Relaxed surfaces of Zn3Sn2P4Te (Cmc21)

Miller indices refer to the conventional cell with roughly a = 4.0 Å, b = 34.9 Å, c = 6.6 Å. A slab's termination, or an adsorbate's site, needn't be the most stable one. Unless it was free, the lattice is the bulk crystal's, which may come from another functional.

A (010) slab (8 P, 4 Sn, 2 Te and 6 Zn atoms), relaxed in r2SCAN+rVV10 with the first 8 atoms held:
20
Lattice="4.0232 0 0 0 6.6348 0 0 0 29.5902" pbc="T T F"
P 0 0.766 12.021
Sn 0 3.301 12.11
Sn 0 6.627 14.41
P 0 4.084 14.499
Zn 2.012 3.309 15.5
P 2.012 0.912 15.64
P 2.012 4.229 17.701
Zn 2.012 6.626 17.841
Te 0 3.956 6.968
Zn 0 6.277 7.814
Zn 2.012 3.559 8.571
Te 2.012 0.904 8.661
P 2.012 4.223 10.86
Zn 2.012 6.576 11.122
P 0 0.747 18.838
Sn 0 3.285 18.915
Sn 0 0.034 21.269
P 0 4.09 21.332
Zn 2.012 3.011 21.862
P 2.012 0.818 22.581

A (010) slab (8 P, 4 Sn, 2 Te and 6 Zn atoms), relaxed in r2SCAN+rVV10:
20
Lattice="4.0232 0 0 0 6.6348 0 0 0 29.7364" pbc="T T F"
P 0 4.18 7
Zn 0 6.369 7.735
P 2.012 0.813 8.273
Sn 2.012 3.395 8.312
Sn 2.012 0.005 10.691
P 2.012 4.107 10.744
Zn 0 3.325 11.69
P 0 0.961 11.894
Zn 0 0.151 14.101
Te 0 4.205 14.188
Te 2.012 0.888 15.548
Zn 2.012 3.468 15.635
P 2.012 4.278 17.843
Zn 2.012 0.008 18.046
P 0 0.789 18.992
Sn 0 3.322 19.045
Sn 0 0.077 21.424
P 0 4.13 21.464
Zn 2.012 3.052 22.001
P 2.012 0.862 22.736

A (170) slab (32 P, 16 Sn, 8 Te and 24 Zn atoms), relaxed in r2SCAN+rVV10:
80
Lattice="6.6348 0 0 0 22.4756 0 0 0 27.2378" pbc="T T F"
P 0.79 10.529 7.179
P 0.805 14.598 7.49
Sn 3.131 10.457 7.885
Te 0.738 18.862 8.02
P 4.26 8.278 8.081
Zn 2.921 14.425 8.248
Zn 6.475 8.897 8.536
Sn 0.109 12.52 8.625
P 4.175 12.508 8.746
Zn 0.279 16.389 8.889
Zn 3.082 18.798 8.894
P 0.769 0.186 9.065
Te 4.254 16.51 9.058
P 0.817 4.275 9.581
Sn 3.09 0.154 9.733
Zn 0.103 20.545 9.955
P 4.302 20.469 9.978
Zn 2.965 4.118 10.291
P 0.817 7.96 10.432
Sn 3.368 8.034 10.454
Sn 0.122 2.127 10.565
P 4.181 2.136 10.676
Zn 3.328 11.923 10.933
P 0.966 12.08 11.002
Zn 0.084 5.8 11.195
P 4.291 5.818 11.228
Te 0.886 16.216 11.48
Zn 3.474 16.26 11.574
Sn 0.04 9.897 11.87
P 4.138 9.937 11.925
P 0.821 20.074 12.18
Zn 0.198 13.848 12.326
Te 4.234 13.902 12.408
Sn 3.355 20.141 12.352
Zn 3.352 1.623 12.903
P 0.957 1.721 12.948
P 4.304 17.913 13.038
Zn 0.038 18.072 13.147
P 0.82 5.476 13.448
Sn 3.361 5.559 13.578
Sn 0.043 21.958 13.66
P 4.137 22.041 13.79
Zn 3.355 9.444 14.091
P 0.986 9.603 14.2
P 4.274 3.32 14.289
Zn 0.034 3.418 14.335
Te 0.916 13.615 14.83
Sn 0.038 7.376 14.886
Zn 3.515 13.669 14.912
P 4.139 7.442 15.058
P 0.82 17.58 15.313
Sn 3.357 17.62 15.368
Zn 0.157 11.257 15.663
Te 4.203 11.301 15.758
P 0.973 21.699 16.009
Zn 3.402 21.717 16.043
P 4.283 15.436 16.235
Zn 0.011 15.594 16.305
P 0.863 2.906 16.562
Sn 3.44 2.914 16.673
Sn 0.05 19.483 16.784
P 4.135 19.557 16.806
Zn 6.283 0.923 16.947
P 0.984 7.048 17.259
Zn 3.42 6.972 17.283
Sn 6.408 4.887 17.505
P 4.135 0.767 17.657
P 4.087 4.856 18.172
Te 0.937 11.007 18.179
Zn 6.399 8.719 18.344
Zn 3.596 11.128 18.349
P 0.857 15.009 18.492
Sn 3.427 14.997 18.613
Zn 3.158 18.62 18.702
Zn 6.238 13.092 18.989
Te 4.056 8.655 19.218
P 0.942 19.238 19.157
Sn 6.448 17.059 19.353
P 4.123 12.919 19.748
P 4.107 16.988 20.059
